Relaxed structures from a DFT study of Al on Hf's site in a stack of amorphous HfO2 between Pt(111) electrodes

They can include metastable forms and reference structures, such as a clean host or a free molecule. Learned potentials proposed many of the starting structures, and made any amorphous part.

A periodic cell (AlHf45O92Pt75), relaxed in r2SCAN:
213
Lattice="10.0476 0 0 0.3865 10.0402 0 -0.5314 -0.224 28.2501" pbc="T T T"
Pt 9.001 7.318 0.041
Pt 4.245 8.514 0.005
Pt 7.026 9.324 0.037
Pt 4.541 1.192 0.138
Pt 5.34 3.796 0.081
Pt 6.235 6.423 0.092
Pt 3.532 5.857 0.159
Pt 8.922 1.498 2.229
Pt 7.008 3.536 2.235
Pt 9.737 4.171 2.183
Pt 6.218 0.856 2.273
Pt 1.53 2.11 2.33
Pt 7.788 6.167 2.282
Pt 0.443 6.81 2.345
Pt 5.83 8.162 2.258
Pt 8.521 8.862 2.281
Pt 3.455 0.094 2.365
Pt 4.226 2.813 2.388
Pt 2.336 4.802 2.361
Pt 5.044 5.487 2.41
Pt 3.112 7.506 2.384
Pt 1.169 9.476 2.373
Pt 7.784 0.364 4.523
Pt 5.851 2.382 4.504
Pt 8.557 3.075 4.482
Pt 6.637 5.059 4.54
Pt 5.45 9.72 4.504
Pt 0.392 1.084 4.592
Pt 3.089 1.733 4.592
Pt 1.161 3.798 4.582
Pt 3.861 4.436 4.628
Pt 9.319 5.735 4.599
Pt 4.665 7.087 4.621
Pt 7.387 7.716 4.551
Pt 10.056 8.403 4.642
Pt 1.926 6.446 4.706
Pt 2.676 9.077 4.673
Pt 4.716 1.245 6.712
Pt 7.43 1.946 6.745
Pt 5.499 3.931 6.732
Pt 2.725 3.346 6.822
Pt 8.177 4.656 6.833
Pt 6.231 6.627 6.829
Pt 4.305 8.662 6.841
Pt 7.049 9.312 6.774
Pt 9.334 -0.01 6.892
Pt 1.964 0.649 6.865
Pt 0.031 2.687 6.865
Pt 3.518 6.012 6.92
Pt 8.936 7.347 6.89
Pt 0.789 5.338 7.029
Pt 1.537 8.02 7.068
Pt 4.349 2.787 8.945
Pt 3.619 0.234 9.096
Pt 6.281 0.839 9.068
Pt 1.644 2.273 9.113
Pt 7.073 3.455 9.08
Pt 5.206 5.448 9.057
Pt 7.8 6.276 9.149
Pt 5.915 8.252 9.129
Pt 8.932 1.535 9.228
Pt 2.379 4.939 9.185
Pt 3.192 7.653 9.183
Pt 9.686 4.216 9.31
Pt 8.554 8.938 9.315
Pt 1.244 9.706 9.293
Pt 0.384 6.957 9.372
O 5.317 4.73 11.062
O 2.817 5.009 11.181
O 3.266 7.819 11.235
O 0.947 0.125 11.346
O 9.331 4.274 11.365
Hf 3.89 3.133 11.521
O 9.995 6.837 11.487
Hf 4.896 6.706 11.624
Hf 9.022 0.828 11.878
O 3.767 1.027 11.929
Hf 7.226 4.101 11.858
Hf 1.416 8.194 12.027
O 5.883 8.386 12.042
Hf 7.982 7.965 12.136
O 7.194 -0.01 12.15
Hf 1.027 4.912 12.278
O 7.034 6.114 12.272
O 8.018 2.395 12.6
O 5.503 2.957 12.716
O 2.235 3.157 12.677
O 9.683 8.994 12.968
Hf 5.308 0.189 13.11
O 1.887 6.545 13.235
O 0.184 1.689 13.286
Hf 2.133 1.162 13.38
O 4.68 6.444 13.575
O 2.251 9.088 13.657
O 7.324 4.264 14.019
O 0.182 4.472 14.068
O 7.783 7.724 14.135
O 4.018 1.552 14.348
Hf 8.898 2.813 14.472
O 4.69 9.094 14.504
Hf 3.257 7.51 14.609
O 6.449 0.865 14.685
Hf 6.535 6.099 14.66
Hf 5.632 2.856 14.828
Hf 9.391 8.813 15.16
O 8.962 0.905 15.345
O 1.884 1.202 15.4
O 5.119 4.606 15.519
O 0.343 7.118 15.457
O 2.754 5.81 15.775
Hf 0.851 5.313 15.884
Hf 3.696 0.258 16.143
O 7.378 2.875 16.115
O 5.41 7.006 16.168
O 9.851 3.398 16.27
O 7.748 5.997 16.311
O 3.125 8.402 16.433
O 7.961 8.847 16.545
O 5.003 1.84 16.625
Hf 7.002 0.798 16.794
O 0.517 9.318 16.806
Hf 0.441 1.37 16.929
Hf 4.231 5.563 17.231
Hf 8.281 4.42 17.458
O 5.728 9.501 17.521
O 2.189 0.461 17.745
Hf 6.761 7.606 17.654
O 3.344 3.878 17.785
O 8.695 1.113 17.878
O 0.229 5.325 17.851
O 6.061 4.394 18.046
Hf 1.842 8.482 17.993
Hf 4.812 2.765 18.46
O 2.578 6.521 18.503
O 0.71 2.405 18.686
O 6.555 1.573 18.811
O 5.142 6.709 18.842
O 7.819 6.186 18.907
O 4.052 1.139 19.338
O 8.252 3.708 19.277
Al 1.064 5.78 19.434
O 0.48 7.601 19.533
O 7.411 8.593 19.457
Hf 2.071 1.339 19.701
O 2.818 8.887 19.738
Hf 8.683 1.785 19.799
Hf 5.75 0.092 20.025
O 0.211 0.299 19.962
Hf 6.528 4.796 20.091
O 4.856 3.653 20.306
Hf 3.727 7.104 20.318
Hf 8.672 7.329 20.498
O -0.082 5.487 20.869
O 2.4 5.56 20.874
O 2.334 2.85 21.019
O 7.439 0.769 21.069
O 5.076 8.559 21.219
Hf 1.31 9.031 21.311
O 7.232 3.388 21.426
O 9.655 2.499 21.544
O 4.98 5.849 21.453
O 7.559 5.918 21.517
O 2.32 0.48 21.71
O 5.033 1.075 21.693
Hf 3.711 3.987 22.007
O -0.014 7.75 22.121
O 2.658 7.727 22.159
Hf 8.908 4.275 22.278
O 7.714 8.362 22.272
Hf 6.137 7.166 22.493
Hf 6.637 1.867 22.699
Hf 1.169 1.958 22.731
Hf 1.3 6.145 22.721
Hf 3.901 -0.134 22.901
O 0.141 0.088 22.862
O 0.904 4.107 23.021
O 5.403 3.562 23.258
O 2.98 2.605 23.464
O 2.969 5.271 23.7
O 9.33 5.779 23.655
Hf 9.141 8.901 23.756
O 7.822 0.671 23.941
O 7.953 3.232 23.941
O 5.142 8.308 23.865
O 5.196 0.928 24.089
O 6.29 6.048 24.138
O 2.561 0.038 24.45
O 0.841 7.58 24.618
O 0.648 2.366 24.775
Hf 2.276 3.813 24.945
Hf 6.141 4.261 25.042
O 8.03 7.779 25.187
Hf 8.855 1.78 25.337
O -0.384 -0.105 25.521
Hf 9.321 6.181 25.568
Hf 5.837 7.621 25.608
O 4.249 3.327 25.747
Hf 1.902 8.98 25.653
Hf 4.997 1.333 25.959
O 0.933 5.022 26.003
O 6.785 2.227 26.064
O 7.954 4.753 26.078
O 3.744 8.114 26.218
O 6.191 9.509 26.319
O 5.424 5.797 26.386
Pt -0.431 2.284 28.053
Pt 7.856 4.459 28.139
Pt 0.464 4.975 28.12
Pt 1.426 0.296 28.185
Pt 6.958 1.828 28.211
Pt 2.167 2.917 28.237
Pt 1.044 7.687 28.227
Pt 9.231 9.715 28.245

A periodic cell (AlHf45O92Pt75), relaxed in r2SCAN:
213
Lattice="10.0476 0 0 0.3865 10.0402 0 -0.5314 -0.224 28.2501" pbc="T T T"
Pt 5.326 3.776 0.025
Pt 4.249 8.502 0.004
Pt 7.026 9.316 0.039
Pt 4.537 1.177 0.111
Pt 6.232 6.414 0.088
Pt 8.996 7.307 0.053
Pt 3.529 5.848 0.151
Pt 8.915 1.503 2.224
Pt 6.998 3.542 2.201
Pt 9.734 4.175 2.191
Pt 6.211 0.862 2.261
Pt 1.532 2.118 2.324
Pt 7.788 6.172 2.283
Pt 5.83 8.163 2.259
Pt 8.52 8.869 2.287
Pt 3.457 0.102 2.359
Pt 4.229 2.823 2.358
Pt 2.336 4.802 2.357
Pt 5.044 5.488 2.394
Pt 0.444 6.817 2.36
Pt 3.114 7.509 2.384
Pt 1.17 9.486 2.378
Pt 7.778 0.379 4.519
Pt 5.848 2.398 4.487
Pt 8.549 3.088 4.47
Pt 6.636 5.07 4.529
Pt 5.449 9.732 4.5
Pt 0.389 1.099 4.593
Pt 3.09 1.75 4.578
Pt 1.157 3.811 4.579
Pt 3.859 4.447 4.617
Pt 9.321 5.75 4.605
Pt 4.665 7.095 4.618
Pt 7.387 7.728 4.554
Pt 10.057 8.421 4.648
Pt 1.927 6.46 4.715
Pt 2.678 9.092 4.674
Pt 4.712 1.264 6.702
Pt 7.425 1.965 6.735
Pt 5.495 3.95 6.722
Pt 2.722 3.366 6.818
Pt 8.175 4.675 6.827
Pt 6.228 6.644 6.828
Pt 4.301 8.678 6.842
Pt 7.044 9.329 6.773
Pt 9.331 0.007 6.892
Pt 1.962 0.669 6.863
Pt 0.029 2.707 6.859
Pt 3.517 6.029 6.924
Pt 8.935 7.364 6.893
Pt 0.793 5.353 7.041
Pt 1.535 8.038 7.074
Pt 4.348 2.805 8.938
Pt 3.615 0.254 9.093
Pt 6.276 0.861 9.062
Pt 1.645 2.299 9.111
Pt 7.068 3.477 9.068
Pt 5.201 5.472 9.055
Pt 5.909 8.276 9.131
Pt 8.932 1.559 9.21
Pt 2.374 4.968 9.208
Pt 7.79 6.298 9.152
Pt 3.187 7.675 9.19
Pt 9.678 4.238 9.309
Pt 8.55 8.961 9.312
Pt 1.246 9.728 9.299
Pt 0.375 6.979 9.376
O 5.31 4.737 11.05
O 2.839 5.059 11.216
O 3.235 7.847 11.241
O 0.938 0.147 11.366
O 9.292 4.286 11.359
Hf 3.872 3.149 11.503
O 9.965 6.836 11.486
Hf 4.831 6.693 11.645
Hf 8.975 0.82 11.843
O 3.753 1.036 11.925
Hf 7.199 4.114 11.865
Hf 1.377 8.198 12.027
O 5.834 8.379 12.04
O 7.15 -0.017 12.135
Hf 7.933 7.961 12.145
Hf 0.999 4.928 12.248
O 6.98 6.114 12.317
O 7.973 2.385 12.566
O 2.17 3.141 12.599
O 5.459 2.993 12.734
O 9.642 8.996 12.955
Hf 5.28 0.184 13.114
O 1.849 6.553 13.238
Hf 2.083 1.164 13.307
O 0.126 1.662 13.276
O 4.633 6.467 13.608
O 2.208 9.103 13.657
O 7.307 4.255 14.032
O 0.154 4.446 14.027
O 7.728 7.754 14.139
O 3.95 1.592 14.344
Hf 8.863 2.785 14.442
O 4.654 9.13 14.513
Hf 3.208 7.546 14.628
O 6.426 0.879 14.674
Hf 6.488 6.107 14.665
Hf 5.585 2.845 14.838
Hf 9.377 8.82 15.159
O 8.93 0.907 15.386
O 1.81 1.223 15.362
O 0.294 7.113 15.405
O 5.128 4.613 15.55
Hf 0.804 5.314 15.827
O 2.715 5.851 15.806
Hf 3.546 0.343 16.095
O 7.326 2.837 16.111
O 9.811 3.351 16.225
O 5.417 7.022 16.237
O 7.754 6.005 16.274
O 3.101 8.493 16.409
O 7.956 8.844 16.558
O 4.993 1.756 16.657
Hf 7.014 0.778 16.845
O 0.545 9.32 16.766
Hf 0.406 1.375 16.93
Hf 8.126 4.378 17.347
Hf 4.186 5.62 17.273
O 0.151 5.291 17.733
Hf 6.807 7.583 17.724
O 2.128 0.543 17.765
O 3.418 3.881 17.786
O 5.853 9.459 17.798
O 8.733 1.137 17.947
O 6.175 4.294 18.11
Hf 1.834 8.452 18.058
Hf 4.852 2.75 18.497
O 2.771 6.665 18.474
O 0.936 2.732 18.697
O 6.601 1.594 18.862
O 7.855 6.105 18.902
O 5.248 6.559 18.948
O 8.634 3.681 19.158
Al 0.303 4.339 19.236
O 4.077 1.124 19.339
O 0.408 7.985 19.547
O 7.487 8.484 19.536
Hf 2.142 1.404 19.743
O 2.841 8.928 19.757
Hf 8.607 1.76 19.925
Hf 5.768 -0.012 19.977
O 0.278 0.539 20.014
Hf 6.474 4.882 20.136
O 4.834 3.665 20.326
Hf 3.711 7.078 20.345
Hf 8.845 7.213 20.439
O -0.043 5.3 20.712
O 7.436 0.669 21.107
O 2.329 2.919 21.054
O 2.602 5.606 21.243
O 5.141 8.515 21.191
O 7.316 3.3 21.259
Hf 1.302 9.054 21.258
O 5.103 5.851 21.462
O 9.682 2.529 21.591
O 7.647 5.849 21.56
O 2.335 0.537 21.706
O 5.037 1.013 21.664
Hf 3.729 4.026 22.058
O 0.111 7.653 22.112
O 2.749 7.915 22.229
Hf 8.941 4.293 22.335
O 7.841 8.318 22.289
Hf 6.252 7.175 22.493
Hf 6.623 1.83 22.674
O 0.151 0.081 22.845
Hf 1.205 1.978 22.765
Hf 4.273 9.822 22.839
Hf 1.46 6.192 22.879
O 0.955 4.16 23.056
O 5.462 3.554 23.239
O 2.995 2.654 23.519
O 9.368 5.798 23.697
Hf 9.204 8.876 23.747
O 7.839 0.651 23.922
O 7.956 3.225 23.912
O 3.035 5.309 23.937
O 5.203 8.283 23.85
O 5.2 0.891 24.044
O 6.352 6.034 24.138
O 2.606 0.063 24.455
O 0.898 7.592 24.654
O 0.641 2.37 24.785
Hf 2.303 3.799 25.049
Hf 6.174 4.25 25.04
O 8.057 7.786 25.21
Hf 8.851 1.755 25.323
O -0.36 -0.104 25.525
Hf 9.32 6.179 25.602
Hf 5.877 7.608 25.597
Hf 1.948 9.013 25.668
O 4.312 3.312 25.794
Hf 4.999 1.285 25.907
O 6.795 2.189 26.043
O 0.92 5.021 26.049
O 7.976 4.72 26.084
O 3.774 8.122 26.216
O 6.216 9.496 26.32
O 5.454 5.793 26.381
Pt 9.611 2.272 28.063
Pt 7.845 4.442 28.145
Pt 0.458 4.96 28.141
Pt 1.422 0.289 28.19
Pt 6.947 1.812 28.19
Pt 2.163 2.907 28.189
Pt 1.043 7.677 28.245
Pt 9.229 9.703 28.246

A periodic cell (AlHf45O92Pt75), relaxed in r2SCAN:
213
Lattice="10.0476 0 0 0.3865 10.0402 0 -0.5314 -0.224 28.2501" pbc="T T T"
Pt 5.315 3.769 0.049
Pt 7.003 9.302 0.04
Pt 9.74 9.913 0.001
Pt 4.516 1.161 0.118
Pt 6.208 6.412 0.098
Pt 8.976 7.3 0.057
Pt 3.513 5.836 0.151
Pt 8.898 1.47 2.242
Pt 6.983 3.516 2.226
Pt 9.716 4.142 2.201
Pt 6.191 0.835 2.268
Pt 1.512 2.079 2.33
Pt 7.764 6.146 2.291
Pt 0.424 6.785 2.339
Pt 5.805 8.139 2.255
Pt 8.494 8.84 2.292
Pt 3.433 0.07 2.352
Pt 4.213 2.788 2.372
Pt 2.321 4.77 2.356
Pt 5.023 5.46 2.399
Pt 3.09 7.481 2.365
Pt 1.146 9.448 2.365
Pt 7.758 0.346 4.522
Pt 5.827 2.362 4.501
Pt 8.53 3.054 4.486
Pt 6.606 5.033 4.54
Pt 5.427 9.7 4.494
Pt 0.369 1.057 4.59
Pt 3.071 1.706 4.579
Pt 1.138 3.77 4.574
Pt 3.842 4.408 4.615
Pt 9.289 5.713 4.592
Pt 4.642 7.062 4.609
Pt 7.357 7.693 4.554
Pt 10.029 8.379 4.636
Pt 1.905 6.421 4.68
Pt 2.652 9.05 4.653
Pt 4.69 1.229 6.707
Pt 7.399 1.928 6.745
Pt 5.463 3.912 6.74
Pt 1.939 0.621 6.846
Pt 2.701 3.312 6.804
Pt 8.137 4.63 6.826
Pt 6.198 6.605 6.827
Pt 4.282 8.642 6.82
Pt 7.021 9.298 6.766
Pt 9.305 -0.033 6.884
Pt 0.003 2.664 6.857
Pt 3.492 5.99 6.896
Pt 8.904 7.327 6.884
Pt 0.755 5.322 6.981
Pt 1.512 7.996 7.043
Pt 4.314 2.766 8.961
Pt 3.586 0.21 9.074
Pt 6.247 0.818 9.065
Pt 1.61 2.245 9.094
Pt 7.024 3.435 9.091
Pt 2.346 4.905 9.115
Pt 5.167 5.434 9.072
Pt 7.769 6.256 9.134
Pt 5.885 8.232 9.114
Pt 8.899 1.518 9.213
Pt 3.167 7.624 9.153
Pt 9.645 4.197 9.26
Pt 0.36 6.947 9.347
Pt 8.519 8.92 9.306
Pt 1.212 9.684 9.27
O 5.271 4.771 11.118
O 2.731 4.93 11.091
O 3.261 7.796 11.197
O 0.94 0.117 11.308
O 9.306 4.297 11.296
Hf 3.886 3.145 11.54
O 10.003 6.85 11.476
Hf 4.94 6.782 11.628
Hf 9.048 0.86 11.872
Hf 7.21 4.132 11.856
O 3.765 1.05 11.959
Hf 1.431 8.198 12.029
O 5.898 8.462 12.067
O 7.217 0.05 12.158
Hf 0.996 4.946 12.222
O 7.056 6.163 12.22
Hf 7.987 8.016 12.156
O 8.069 2.451 12.585
O 5.533 2.917 12.708
O 2.252 3.193 12.727
O 9.696 9.023 12.963
Hf 5.345 0.269 13.135
O 1.925 6.522 13.202
O 0.205 1.679 13.304
Hf 2.163 1.19 13.395
O 4.693 6.531 13.579
O 2.297 9.11 13.614
O 7.281 4.31 14.006
O 0.079 4.512 13.977
O 7.76 7.772 14.145
O 4.045 1.62 14.389
Hf 8.899 2.849 14.464
O 4.726 9.172 14.539
Hf 3.264 7.57 14.647
O 6.509 0.931 14.705
Hf 6.495 6.144 14.689
Hf 5.666 2.909 14.844
Hf 9.391 8.843 15.157
O 0.425 7.216 15.268
O 8.995 0.94 15.388
O 1.917 1.174 15.403
O 5.117 4.649 15.528
Hf 0.879 5.374 15.73
O 2.792 5.883 15.8
O 7.446 2.941 16.108
Hf 3.72 0.305 16.158
O -0.051 3.352 16.201
O 5.362 7.077 16.207
O 7.67 6.067 16.32
O 3.099 8.546 16.414
O 7.975 8.917 16.582
O 5.085 1.865 16.658
Hf 7.087 0.879 16.84
O 0.529 9.344 16.795
Hf 0.454 1.389 16.877
Hf 4.243 5.605 17.284
Hf 8.391 4.523 17.444
O 0.095 5.512 17.491
O 5.758 9.53 17.643
Hf 6.775 7.639 17.671
O 2.117 0.592 17.804
O 3.371 3.905 17.867
O 8.797 1.303 17.952
Hf 1.816 8.436 18.035
O 6.079 4.401 18.06
O 2.79 6.674 18.444
Hf 4.86 2.794 18.483
O 6.608 1.59 18.86
O 7.893 6.201 18.883
O 5.274 6.644 18.948
O 0.915 2.893 18.994
O 8.294 3.782 19.274
O 4.082 1.161 19.367
O 7.443 8.578 19.491
O 0.39 7.965 19.561
Hf 2.123 1.345 19.738
O 2.817 8.937 19.73
Hf 8.634 1.88 19.928
Hf 5.767 0.065 20.009
O 0.258 0.539 20.026
Hf 6.559 4.825 20.071
Al 1.303 4.216 20.18
Hf 3.708 7.072 20.289
O 4.908 3.636 20.355
Hf 8.754 7.305 20.414
O 2.555 5.388 20.928
O 0.08 5.278 21.002
O 7.461 0.728 21.11
O 2.278 2.954 21.096
O 5.083 8.553 21.212
Hf 1.27 9.032 21.24
O 7.295 3.317 21.413
O 5.023 5.841 21.484
O 7.639 5.879 21.515
O 9.7 2.552 21.642
O 2.342 0.507 21.703
O 5.057 1.072 21.698
Hf 3.861 4.003 22.119
O 0.014 7.685 22.105
O 2.62 7.689 22.073
O 7.754 8.352 22.274
Hf 8.863 4.272 22.424
Hf 6.191 7.156 22.482
Hf 6.665 1.811 22.732
Hf 1.319 6.127 22.743
O 0.133 0.056 22.844
Hf 1.184 1.902 22.832
Hf 3.925 -0.157 22.875
O 0.92 4.09 23.194
O 5.49 3.544 23.308
O 3.017 2.587 23.494
O 3.031 5.257 23.731
O 9.329 5.806 23.712
Hf 9.163 8.845 23.739
O 5.157 8.279 23.846
O 7.838 0.622 23.97
O 7.99 3.182 24.003
O 5.203 0.894 24.093
O 6.333 6.026 24.132
O 2.535 0.013 24.386
O 0.889 7.545 24.604
O 0.679 2.288 24.846
Hf 2.271 3.81 24.971
Hf 6.178 4.269 25.114
O 8.045 7.776 25.206
Hf 8.872 1.705 25.389
O -0.363 -0.165 25.525
Hf 9.351 6.2 25.633
Hf 5.87 7.619 25.592
Hf 1.929 8.954 25.64
O 4.295 3.33 25.784
Hf 5.015 1.323 25.963
O 0.937 4.998 26.031
O 6.807 2.204 26.082
O 7.971 4.771 26.111
O 3.769 8.117 26.202
O 6.206 9.5 26.32
O 5.433 5.811 26.383
Pt 9.595 2.26 28.081
Pt 0.445 4.949 28.144
Pt 1.404 0.267 28.178
Pt 6.938 1.801 28.223
Pt 2.146 2.888 28.231
Pt 7.829 4.442 28.166
Pt 1.02 7.661 28.2
Pt 3.693 8.265 28.242

A periodic cell (AlHf45O92Pt75), relaxed in r2SCAN:
213
Lattice="10.0476 0 0 0.3865 10.0402 0 -0.5314 -0.224 28.2501" pbc="T T T"
Pt 2.688 3.134 0.012
Pt 8.997 7.303 0.036
Pt 1.572 7.898 0.002
Pt 4.235 8.508 0.001
Pt 7.009 9.311 0.023
Pt 4.534 1.186 0.135
Pt 5.33 3.797 0.077
Pt 6.222 6.428 0.086
Pt 3.517 5.853 0.166
Pt 8.919 1.496 2.225
Pt 7.009 3.541 2.228
Pt 9.737 4.178 2.191
Pt 6.215 0.857 2.27
Pt 1.529 2.118 2.341
Pt 7.785 6.173 2.279
Pt 5.826 8.168 2.256
Pt 8.519 8.866 2.265
Pt 3.452 0.102 2.372
Pt 4.23 2.82 2.391
Pt 2.336 4.812 2.375
Pt 5.044 5.494 2.409
Pt 0.438 6.819 2.356
Pt 3.111 7.514 2.396
Pt 1.166 9.485 2.376
Pt 7.792 0.377 4.516
Pt 5.86 2.395 4.502
Pt 8.565 3.088 4.479
Pt 6.647 5.073 4.537
Pt 7.396 7.732 4.546
Pt 5.455 9.733 4.506
Pt 0.4 1.1 4.597
Pt 3.097 1.75 4.599
Pt 1.168 3.814 4.594
Pt 3.869 4.452 4.634
Pt 9.326 5.749 4.605
Pt 4.672 7.101 4.623
Pt 10.062 8.421 4.645
Pt 1.93 6.463 4.723
Pt 2.679 9.093 4.686
Pt 4.731 1.267 6.714
Pt 7.445 1.968 6.742
Pt 5.517 3.953 6.73
Pt 2.74 3.372 6.833
Pt 8.194 4.679 6.838
Pt 6.247 6.649 6.827
Pt 4.319 8.683 6.846
Pt 7.064 9.334 6.77
Pt 9.349 0.012 6.896
Pt 1.977 0.673 6.874
Pt 0.046 2.709 6.872
Pt 3.534 6.036 6.931
Pt 8.952 7.369 6.892
Pt 0.807 5.359 7.051
Pt 1.55 8.043 7.085
Pt 4.374 2.815 8.949
Pt 3.643 0.264 9.1
Pt 6.304 0.867 9.066
Pt 1.668 2.309 9.121
Pt 7.098 3.484 9.082
Pt 5.227 5.477 9.057
Pt 5.937 8.28 9.126
Pt 8.955 1.567 9.228
Pt 2.399 4.979 9.215
Pt 7.82 6.306 9.156
Pt 3.216 7.684 9.197
Pt 9.712 4.253 9.328
Pt 8.576 8.968 9.32
Pt 1.272 9.741 9.309
Pt 0.405 6.995 9.388
O 5.347 4.767 11.062
O 2.856 5.08 11.216
O 3.293 7.868 11.249
O 0.981 0.188 11.373
O 9.356 4.314 11.391
Hf 3.914 3.184 11.512
O 10.005 6.88 11.502
Hf 4.91 6.736 11.636
Hf 9.03 0.862 11.87
O 3.792 1.068 11.918
Hf 7.253 4.135 11.853
Hf 1.436 8.24 12.023
O 5.907 8.412 12.055
O 7.216 0.01 12.152
Hf 8.01 7.989 12.153
Hf 1.049 4.962 12.299
O 7.05 6.142 12.299
O 8.026 2.42 12.595
O 2.234 3.19 12.642
O 5.521 2.992 12.717
O 9.71 9.033 12.985
Hf 5.328 0.214 13.108
Hf 2.133 1.2 13.318
O 0.185 1.727 13.286
O 1.884 6.611 13.254
O 4.704 6.488 13.589
O 2.284 9.141 13.647
O 7.358 4.285 14.015
O 0.222 4.519 14.101
O 7.827 7.743 14.154
O 4.007 1.601 14.337
Hf 8.925 2.855 14.462
O 4.722 9.146 14.516
Hf 3.276 7.558 14.614
O 6.479 0.891 14.677
Hf 6.565 6.117 14.661
Hf 5.66 2.863 14.814
Hf 9.43 8.85 15.174
O 8.984 0.953 15.379
O 1.859 1.262 15.37
O 5.159 4.622 15.498
O 0.384 7.168 15.578
O 2.794 5.836 15.752
Hf 0.893 5.344 15.941
Hf 3.602 0.344 16.086
O 7.394 2.884 16.103
O 5.448 7.037 16.2
O -0.168 3.408 16.276
O 7.8 5.977 16.294
O 3.093 8.532 16.373
O 5.038 1.787 16.623
O 7.99 8.885 16.561
Hf 7.051 0.827 16.829
O 0.531 9.41 16.798
Hf 0.447 1.432 16.936
Hf 4.281 5.574 17.219
Hf 8.275 4.392 17.453
Hf 6.814 7.607 17.68
O 5.82 9.468 17.733
O 2.139 0.582 17.757
O 3.366 3.893 17.791
O 8.748 1.285 17.933
O 0.325 5.246 17.91
O 6.109 4.317 18.017
Hf 1.806 8.44 17.994
O 2.794 6.664 18.33
Hf 4.821 2.733 18.446
O 6.571 1.564 18.848
O 0.926 2.801 18.858
O 7.886 6.131 18.852
O 5.274 6.555 18.911
O 4.054 1.117 19.33
O 8.301 3.727 19.303
Al 1.017 4.545 19.479
O 0.369 7.905 19.519
O 7.435 8.499 19.518
Hf 2.106 1.33 19.749
O 2.797 8.895 19.686
Hf 8.568 1.797 19.931
Hf 5.72 -0.007 19.974
O 0.231 0.492 19.985
Hf 6.503 4.784 20.054
Hf 3.666 7.009 20.21
O 4.864 3.595 20.281
Hf 8.741 7.221 20.419
O 2.416 5.319 20.665
O -0.036 5.271 20.85
O 7.396 0.648 21.096
O 2.29 2.809 21.103
O 5.041 8.506 21.181
Hf 1.236 8.978 21.203
O 7.219 3.251 21.375
O 4.939 5.783 21.429
O 7.561 5.824 21.497
O 9.602 2.446 21.637
O 2.298 0.397 21.693
O 4.997 1.035 21.672
Hf 3.776 3.897 22.025
O 2.568 7.567 21.965
O -0.012 7.626 22.085
O 7.713 8.276 22.305
Hf 8.813 4.191 22.364
Hf 6.116 7.111 22.442
Hf 1.274 5.988 22.47
Hf 6.602 1.768 22.71
O 0.091 -0.012 22.819
Hf 1.145 1.846 22.773
Hf 4.272 9.857 22.874
O 0.848 4.013 23.084
O 5.414 3.492 23.259
O 2.966 2.513 23.491
O 2.945 5.192 23.56
O 9.309 5.739 23.637
Hf 9.121 8.816 23.739
O 5.096 8.238 23.823
O 7.811 0.612 23.955
O 7.907 3.18 23.963
O 5.167 0.857 24.088
O 6.26 5.996 24.102
O 2.48 -0.034 24.376
O 0.75 7.583 24.68
O 0.619 2.289 24.804
Hf 2.212 3.796 24.878
Hf 6.126 4.242 25.061
O 7.986 7.725 25.204
Hf 8.818 1.718 25.37
Hf 9.331 6.152 25.541
O -0.427 -0.138 25.567
Hf 5.835 7.606 25.572
O 4.23 3.327 25.731
Hf 1.862 8.952 25.66
Hf 4.955 1.327 25.95
O 0.928 4.984 26.011
O 6.75 2.193 26.067
O 7.938 4.723 26.081
O 3.716 8.112 26.215
O 6.156 9.493 26.31
O 5.421 5.801 26.377
Pt 9.601 2.276 28.078
Pt 7.829 4.445 28.14
Pt 0.443 4.96 28.131
Pt 1.419 0.288 28.194
Pt 6.932 1.804 28.21
Pt 9.222 9.699 28.224
